Relaxed structures: C2/m Al2O3(100) on Pnma MgB4(001)

3 cells of Al2O3(100) on 2 of MgB4(001), with [001] along [100]; the film is strained by +0.5% and −2.5% in the plane and +1.3% along its normal. The learned potential PET-MAD placed the film on the substrate, for up to three pairs of terminations. DFT then relaxed up to 6 Å on each side of the interface, with the rest of the substrate held and the rest of the film rigid, and the same atoms of each slab alone.

The interface (48 Al, 96 B, 24 Mg and 72 O atoms), relaxed in r2SCAN+rVV10:
240
Lattice="0 5.4674 0 -8.7544 0 0 0 0 57.6" pbc="T T F"
Mg -7.672 5.264 6.746
Mg -3.294 5.264 6.746
B -5.475 1.112 6.825
B -1.098 1.112 6.825
B -5.474 2.818 7.036
B -1.097 2.818 7.036
B -8.482 1.961 7.405
B -6.846 1.961 7.404
B -4.105 1.961 7.405
B -2.468 1.961 7.404
B -6.325 3.457 8.356
B -4.624 3.457 8.356
B -1.948 3.457 8.356
B -0.247 3.457 8.356
Mg -5.473 0.227 8.927
Mg -1.095 0.227 8.927
B -7.664 2.44 9.016
B -3.287 2.44 9.016
B -7.663 4.262 9.013
B -3.286 4.262 9.013
B -7.663 1.515 10.467
B -3.286 1.515 10.467
B -7.662 5.162 10.505
B -3.285 5.162 10.505
Mg -5.468 2.982 10.583
Mg -1.091 2.982 10.583
B -6.312 0.724 11.136
B -4.636 0.723 11.136
B -1.935 0.724 11.136
B -0.259 0.723 11.136
B -8.5 4.737 12.068
B -6.82 4.737 12.068
B -4.123 4.737 12.068
B -2.443 4.737 12.068
Mg -7.66 2.49 12.63
Mg -3.283 2.49 12.63
B -5.471 0.286 12.696
B -1.094 0.286 12.696
B -5.471 3.94 12.73
B -1.094 3.94 12.73
B -5.471 1.206 14.174
B -1.094 1.206 14.174
B -5.471 3.02 14.208
B -1.094 3.02 14.208
Mg -7.66 5.224 14.275
Mg -3.283 5.224 14.275
B -8.5 2.004 14.837
B -6.82 2.004 14.837
B -4.123 2.004 14.837
B -2.443 2.004 14.837
B -6.311 3.464 15.764
B -4.632 3.464 15.764
B -1.934 3.464 15.764
B -0.254 3.464 15.764
Mg -5.471 0.244 16.326
Mg -1.094 0.244 16.326
B -7.66 2.448 16.393
B -3.283 2.448 16.393
B -7.66 4.261 16.427
B -3.283 4.261 16.427
B -7.66 1.527 17.871
B -3.283 1.527 17.871
B -7.66 5.181 17.905
B -3.283 5.181 17.905
Mg -5.471 2.977 17.971
Mg -1.094 2.977 17.971
B -6.311 0.73 18.533
B -4.632 0.73 18.533
B -1.934 0.73 18.533
B -0.254 0.73 18.533
B -8.5 4.737 19.461
B -6.82 4.737 19.461
B -4.123 4.737 19.461
B -2.443 4.737 19.461
Mg -7.66 2.49 20.023
Mg -3.283 2.49 20.023
B -5.471 0.286 20.089
B -1.094 0.286 20.089
B -5.471 3.94 20.123
B -1.094 3.94 20.123
B -5.471 1.206 21.567
B -1.094 1.206 21.567
B -5.471 3.02 21.602
B -1.094 3.02 21.602
Mg -7.66 5.224 21.668
Mg -3.283 5.224 21.668
B -8.5 2.004 22.23
B -6.82 2.004 22.23
B -4.123 2.004 22.23
B -2.443 2.004 22.23
B -6.303 3.437 23.183
B -4.64 3.437 23.183
B -1.938 3.464 23.152
B -0.25 3.464 23.152
Mg -5.472 0.248 23.708
Mg -1.094 0.218 23.706
B -7.669 2.438 23.789
B -3.274 2.438 23.79
B -7.634 4.246 23.832
B -3.309 4.246 23.832
B -7.676 1.541 25.28
B -3.266 1.541 25.28
Mg -1.094 2.928 25.287
B -7.638 5.169 25.306
B -3.304 5.169 25.307
Mg -5.471 3.018 25.569
B -1.933 0.681 25.892
B -0.254 0.681 25.892
B -6.321 0.799 25.89
B -4.622 0.799 25.89
B -8.508 4.688 26.797
B -2.433 4.688 26.797
B -6.87 4.755 27.032
B -4.072 4.755 27.032
B -5.471 0.198 27.191
B -1.094 3.855 27.327
B -1.094 0.18 27.409
Mg -8.28 2.207 27.656
Mg -2.661 2.207 27.656
B -5.471 4.087 27.736
O -5.47 4.215 29.446
Al -1.093 0.112 29.563
O -5.47 1.25 29.63
O -8.155 1.547 29.561
O -2.786 1.547 29.561
Al -6.941 0.155 29.823
Al -4 0.155 29.823
O -8.334 4.482 29.819
O -2.607 4.481 29.819
Al -5.47 2.772 30.535
Al -8.362 2.943 30.625
Al -2.579 2.943 30.625
O -1.093 2.869 31.55
O -1.093 0.282 31.553
O -6.88 2.878 31.577
O -4.061 2.878 31.577
O -6.89 0.196 31.662
O -4.05 0.196 31.662
Al -8.406 0.182 32.562
Al -2.534 0.182 32.561
Al -5.47 0.169 32.678
Al -6.923 2.989 33.449
Al -4.017 2.988 33.449
Al -1.093 2.977 33.435
O -8.397 4.137 33.429
O -2.544 4.137 33.429
O -5.47 4.135 33.528
O -8.388 1.643 33.592
O -2.552 1.642 33.592
O -5.47 1.653 33.629
O -6.929 2.798 35.371
O -4.011 2.798 35.371
O -1.093 2.798 35.371
O -6.929 0.313 35.52
O -4.011 0.313 35.52
O -1.093 0.313 35.52
Al -8.389 1.463 35.54
Al -5.47 1.463 35.54
Al -2.552 1.463 35.54
Al -6.929 4.268 36.372
Al -4.011 4.268 36.372
Al -1.093 4.268 36.372
O -8.389 4.227 37.349
O -5.471 4.227 37.349
O -2.552 4.227 37.349
O -8.389 1.596 37.409
O -5.47 1.596 37.409
O -2.552 1.596 37.409
Al -6.929 1.554 38.386
Al -4.011 1.554 38.386
Al -1.093 1.554 38.386
O -6.929 0.042 39.239
O -4.011 0.042 39.239
O -1.093 0.042 39.239
Al -8.389 4.36 39.219
Al -5.471 4.36 39.219
Al -2.552 4.36 39.219
O -6.929 3.025 39.387
O -4.011 3.025 39.387
O -1.093 3.025 39.387
O -8.389 4.187 41.146
O -5.47 4.187 41.146
O -2.552 4.187 41.146
O -8.389 1.702 41.295
O -5.47 1.702 41.295
O -2.552 1.702 41.295
Al -6.929 2.852 41.315
Al -4.011 2.852 41.315
Al -1.093 2.852 41.315
Al -8.389 0.19 42.147
Al -5.471 0.19 42.147
Al -2.552 0.19 42.147
O -6.929 0.148 43.124
O -4.011 0.148 43.124
O -1.093 0.148 43.124
O -6.929 2.985 43.184
O -4.011 2.985 43.184
O -1.093 2.985 43.184
Al -8.389 2.943 44.161
Al -5.47 2.943 44.161
Al -2.552 2.943 44.161
Al -6.929 0.281 44.993
Al -4.011 0.281 44.993
Al -1.093 0.281 44.993
O -8.389 1.431 45.014
O -5.47 1.431 45.014
O -2.552 1.431 45.014
O -8.389 4.413 45.162
O -5.47 4.413 45.162
O -2.552 4.413 45.162
O -6.929 0.105 46.914
O -4.011 0.105 46.914
O -1.092 0.105 46.914
O -6.929 3.101 47.037
O -4.01 3.101 47.037
O -1.092 3.101 47.037
Al -8.388 4.243 47.109
Al -5.47 4.243 47.109
Al -2.552 4.243 47.109
Al -6.929 1.587 47.871
Al -4.011 1.587 47.871
Al -1.093 1.587 47.871
O -8.388 1.554 48.832
O -5.47 1.554 48.832
O -2.552 1.554 48.832
O -8.389 4.339 49.003
O -5.471 4.339 49.003
O -2.553 4.339 49.003
Al -6.93 4.32 50.016
Al -4.012 4.32 50.016
Al -1.094 4.32 50.016
Al -8.39 1.575 50.654
Al -5.472 1.575 50.654
Al -2.554 1.575 50.654
O -6.931 0.38 50.907
O -4.013 0.38 50.907
O -1.095 0.38 50.907
O -6.932 2.779 50.882
O -4.013 2.779 50.882
O -1.095 2.779 50.882

The strained slab of C2/m Al2O3(100) alone (48 Al and 72 O atoms), relaxed in r2SCAN+rVV10:
120
Lattice="0 5.4674 0 -8.7544 0 0 0 0 34.56" pbc="T T F"
O -8.385 1.284 6.637
O -5.467 1.284 6.637
O -2.549 1.284 6.637
O -8.385 4.347 6.662
O -5.467 4.347 6.662
O -2.549 4.347 6.662
Al -6.926 0.086 6.885
Al -4.008 0.086 6.885
Al -1.09 0.086 6.885
Al -8.385 2.81 7.528
Al -5.467 2.81 7.528
Al -2.549 2.81 7.528
O -6.926 2.79 8.538
O -4.008 2.79 8.538
O -1.09 2.79 8.538
O -6.926 0.108 8.706
O -4.008 0.108 8.706
O -1.09 0.108 8.706
Al -8.386 0.075 9.665
Al -5.467 0.075 9.665
Al -2.549 0.075 9.665
Al -6.927 2.885 10.435
Al -4.008 2.885 10.435
Al -1.09 2.885 10.435
O -8.386 4.027 10.492
O -5.468 4.027 10.492
O -2.549 4.027 10.492
O -8.386 1.557 10.624
O -5.468 1.557 10.624
O -2.549 1.557 10.624
O -6.926 2.711 12.385
O -4.008 2.711 12.385
O -1.09 2.711 12.385
O -6.926 0.226 12.533
O -4.008 0.226 12.533
O -1.09 0.226 12.533
Al -8.385 1.376 12.553
Al -5.467 1.376 12.553
Al -2.549 1.376 12.553
Al -6.926 4.181 13.386
Al -4.008 4.181 13.386
Al -1.09 4.181 13.386
O -8.385 1.509 14.423
O -5.467 1.509 14.423
O -2.549 1.509 14.423
O -8.385 4.14 14.362
O -5.467 4.14 14.362
O -2.549 4.14 14.362
Al -6.926 1.467 15.399
Al -4.008 1.467 15.399
Al -1.09 1.467 15.399
Al -8.385 4.272 16.232
Al -5.467 4.272 16.232
Al -2.549 4.272 16.232
O -6.926 5.423 16.252
O -4.008 5.423 16.252
O -1.09 5.423 16.252
O -6.926 2.937 16.4
O -4.008 2.937 16.4
O -1.09 2.937 16.4
O -8.385 4.1 18.159
O -5.467 4.1 18.159
O -2.549 4.1 18.159
O -8.385 1.615 18.308
O -5.467 1.615 18.308
O -2.549 1.615 18.308
Al -6.926 2.765 18.328
Al -4.008 2.765 18.328
Al -1.09 2.765 18.328
Al -8.385 0.103 19.16
Al -5.467 0.103 19.16
Al -2.549 0.103 19.16
O -6.926 0.061 20.137
O -4.008 0.061 20.137
O -1.09 0.061 20.137
O -6.926 2.898 20.197
O -4.008 2.898 20.197
O -1.09 2.898 20.197
Al -8.385 2.856 21.174
Al -5.467 2.856 21.174
Al -2.549 2.856 21.174
Al -6.926 0.194 22.007
Al -4.008 0.194 22.007
Al -1.09 0.194 22.007
O -8.385 1.344 22.027
O -5.467 1.344 22.027
O -2.549 1.344 22.027
O -8.385 4.326 22.175
O -5.467 4.326 22.175
O -2.549 4.326 22.175
O -6.926 0.018 23.928
O -4.007 0.018 23.928
O -1.089 0.018 23.928
O -6.925 3.014 24.05
O -4.007 3.014 24.05
O -1.089 3.014 24.05
Al -8.385 4.156 24.122
Al -5.466 4.156 24.122
Al -2.548 4.156 24.122
Al -6.926 1.5 24.885
Al -4.008 1.5 24.885
Al -1.09 1.5 24.885
O -8.385 1.467 25.846
O -5.467 1.467 25.846
O -2.549 1.467 25.846
O -8.386 4.252 26.016
O -5.468 4.252 26.016
O -2.55 4.252 26.016
Al -6.927 4.233 27.029
Al -4.009 4.233 27.029
Al -1.091 4.233 27.029
Al -8.387 1.488 27.668
Al -5.469 1.488 27.668
Al -2.55 1.488 27.668
O -6.928 0.293 27.92
O -4.01 0.293 27.92
O -1.091 0.293 27.92
O -6.928 2.692 27.895
O -4.01 2.692 27.895
O -1.092 2.692 27.895

The interface (48 Al, 96 B, 24 Mg and 72 O atoms), relaxed in r2SCAN+rVV10:
240
Lattice="0 5.4674 0 -8.7544 0 0 0 0 57.6" pbc="T T F"
B -4.681 3.407 6.749
B -0.304 3.407 6.749
B -6.269 3.407 6.757
B -1.892 3.407 6.757
Mg -5.467 0.262 7.038
Mg -1.089 0.262 7.038
B -7.664 4.269 7.214
B -3.287 4.269 7.214
B -7.665 2.529 7.287
B -3.288 2.529 7.287
B -7.665 1.495 8.646
B -3.287 1.495 8.646
B -7.663 5.174 8.707
B -3.286 5.174 8.707
Mg -5.459 2.933 8.891
Mg -1.082 2.933 8.891
B -6.313 0.696 9.337
B -4.636 0.695 9.338
B -1.935 0.696 9.337
B -0.259 0.695 9.338
B -8.498 4.727 10.279
B -6.824 4.728 10.279
B -4.121 4.727 10.279
B -2.446 4.728 10.279
Mg -7.654 2.452 10.827
Mg -3.276 2.452 10.827
B -5.473 0.293 10.912
B -1.096 0.293 10.912
B -5.472 3.953 10.97
B -1.095 3.953 10.97
B -5.471 1.206 12.399
B -1.094 1.206 12.399
B -5.471 3.02 12.433
B -1.094 3.02 12.433
Mg -7.66 5.224 12.499
Mg -3.283 5.224 12.499
B -8.5 2.004 13.062
B -6.82 2.004 13.062
B -4.123 2.004 13.062
B -2.443 2.004 13.062
B -6.311 3.464 13.989
B -4.632 3.464 13.989
B -1.934 3.464 13.989
B -0.254 3.464 13.989
Mg -5.471 0.244 14.551
Mg -1.094 0.244 14.551
B -7.66 2.448 14.617
B -3.283 2.448 14.617
B -7.66 4.261 14.652
B -3.283 4.261 14.652
B -7.66 1.527 16.095
B -3.283 1.527 16.095
B -7.66 5.181 16.13
B -3.283 5.181 16.13
Mg -5.471 2.977 16.196
Mg -1.094 2.977 16.196
B -6.311 0.73 16.758
B -4.632 0.73 16.758
B -1.934 0.73 16.758
B -0.254 0.73 16.758
B -8.5 4.737 17.686
B -6.82 4.737 17.686
B -4.123 4.737 17.686
B -2.443 4.737 17.686
Mg -7.66 2.49 18.248
Mg -3.283 2.49 18.248
B -5.471 0.286 18.314
B -1.094 0.286 18.314
B -5.471 3.94 18.348
B -1.094 3.94 18.348
B -5.471 1.206 19.792
B -1.094 1.206 19.792
B -5.471 3.02 19.826
B -1.094 3.02 19.826
Mg -7.66 5.224 19.893
Mg -3.283 5.224 19.893
B -8.5 2.004 20.455
B -6.82 2.004 20.455
B -4.123 2.004 20.455
B -2.443 2.004 20.455
B -6.311 3.464 21.382
B -4.632 3.464 21.382
B -1.934 3.464 21.382
B -0.254 3.464 21.382
Mg -5.471 0.244 21.944
Mg -1.094 0.244 21.944
B -7.66 2.448 22.011
B -3.283 2.448 22.011
B -7.66 4.261 22.045
B -3.283 4.261 22.045
B -7.668 1.527 23.474
B -3.287 1.531 23.503
B -7.662 5.184 23.523
B -3.285 5.171 23.534
Mg -5.397 2.992 23.61
Mg -1.161 2.995 23.598
B -6.315 0.738 24.145
B -4.634 0.728 24.145
B -0.263 0.729 24.146
B -1.946 0.722 24.157
B -4.127 4.736 25.092
B -2.465 4.749 25.131
B -8.508 4.779 25.092
B -6.831 4.784 25.109
Mg -7.69 2.602 25.52
B -5.457 0.303 25.693
B -1.122 0.281 25.702
Mg -3.211 2.445 25.761
B -5.484 3.975 25.78
B -1.099 3.971 25.784
B -1.081 1.16 27.146
B -5.459 1.215 27.158
B -5.484 3.013 27.248
B -1.036 2.981 27.198
Mg -7.683 5.251 27.402
Mg -3.847 5.044 27.482
B -8.493 2.03 27.594
B -6.805 2.038 27.606
B -4.187 2.002 28.026
B -2.309 1.961 28.014
O -7.535 4.67 29.434
O -4.481 4.615 29.544
O -4.536 2.119 29.645
O -1.835 2.056 29.632
Al -0.256 3.346 29.592
Al -6.061 3.38 29.565
O -1.726 4.53 29.648
O -7.51 2.209 29.846
Al -3.123 3.374 29.879
Al -7.524 0.617 30.529
Al -1.694 0.545 30.552
Al -4.591 0.589 30.562
O -6.055 0.568 31.501
O -3.146 0.569 31.55
O -0.232 0.572 31.507
O -6.016 3.43 31.527
O -0.262 3.389 31.546
O -3.152 3.36 31.675
Al -7.515 3.341 32.465
Al -4.632 3.35 32.601
Al -1.661 3.346 32.598
Al -6.071 0.678 33.394
Al -3.144 0.693 33.414
Al -0.217 0.683 33.391
O -7.515 1.846 33.376
O -4.62 1.831 33.433
O -1.673 1.832 33.44
O -7.519 4.801 33.532
O -4.611 4.822 33.577
O -1.679 4.821 33.573
O -6.062 0.5 35.327
O -3.144 0.5 35.327
O -0.226 0.5 35.327
O -6.062 3.482 35.476
O -3.144 3.482 35.476
O -0.226 3.482 35.476
Al -7.521 4.632 35.496
Al -4.603 4.632 35.496
Al -1.685 4.632 35.496
Al -6.062 1.97 36.328
Al -3.144 1.97 36.328
Al -0.226 1.97 36.328
O -7.521 1.929 37.305
O -4.603 1.929 37.305
O -1.685 1.929 37.305
O -7.521 4.765 37.365
O -4.603 4.765 37.365
O -1.685 4.765 37.365
Al -6.062 4.724 38.342
Al -3.144 4.724 38.342
Al -0.226 4.724 38.342
Al -7.521 2.062 39.174
Al -4.603 2.062 39.174
Al -1.685 2.062 39.174
O -6.062 3.212 39.195
O -3.144 3.212 39.195
O -0.226 3.212 39.195
O -6.062 0.727 39.343
O -3.144 0.727 39.343
O -0.226 0.727 39.343
O -7.521 1.889 41.102
O -4.603 1.889 41.102
O -1.685 1.889 41.102
Al -6.062 0.554 41.27
Al -3.144 0.554 41.27
Al -0.226 0.554 41.27
O -7.521 4.871 41.25
O -4.603 4.871 41.25
O -1.685 4.871 41.25
Al -7.521 3.359 42.103
Al -4.603 3.359 42.103
Al -1.685 3.359 42.103
O -6.062 0.687 43.14
O -3.144 0.687 43.14
O -0.226 0.687 43.14
O -6.062 3.318 43.08
O -3.144 3.318 43.08
O -0.226 3.318 43.08
Al -7.521 0.645 44.117
Al -4.603 0.645 44.117
Al -1.685 0.645 44.117
Al -6.062 3.451 44.949
Al -3.144 3.451 44.949
Al -0.226 3.451 44.949
O -7.521 4.601 44.97
O -4.603 4.601 44.97
O -1.685 4.601 44.97
O -7.521 2.115 45.117
O -4.603 2.115 45.117
O -1.685 2.115 45.117
O -6.061 3.275 46.87
O -3.143 3.275 46.87
O -0.225 3.275 46.87
O -6.061 0.803 46.993
O -3.143 0.803 46.993
O -0.225 0.803 46.993
Al -7.52 1.945 47.065
Al -4.602 1.945 47.065
Al -1.684 1.945 47.065
Al -6.062 4.757 47.827
Al -3.144 4.757 47.827
Al -0.225 4.757 47.827
O -7.521 4.724 48.788
O -4.603 4.724 48.788
O -1.684 4.724 48.788
O -7.522 2.041 48.959
O -4.604 2.041 48.959
O -1.686 2.041 48.959
Al -6.063 2.022 49.971
Al -3.145 2.022 49.971
Al -0.226 2.022 49.971
Al -7.522 4.744 50.61
Al -4.604 4.744 50.61
Al -1.686 4.744 50.61
O -6.064 0.481 50.837
O -3.146 0.481 50.837
O -0.228 0.481 50.837
O -6.064 3.549 50.863
O -3.145 3.549 50.863
O -0.227 3.549 50.863
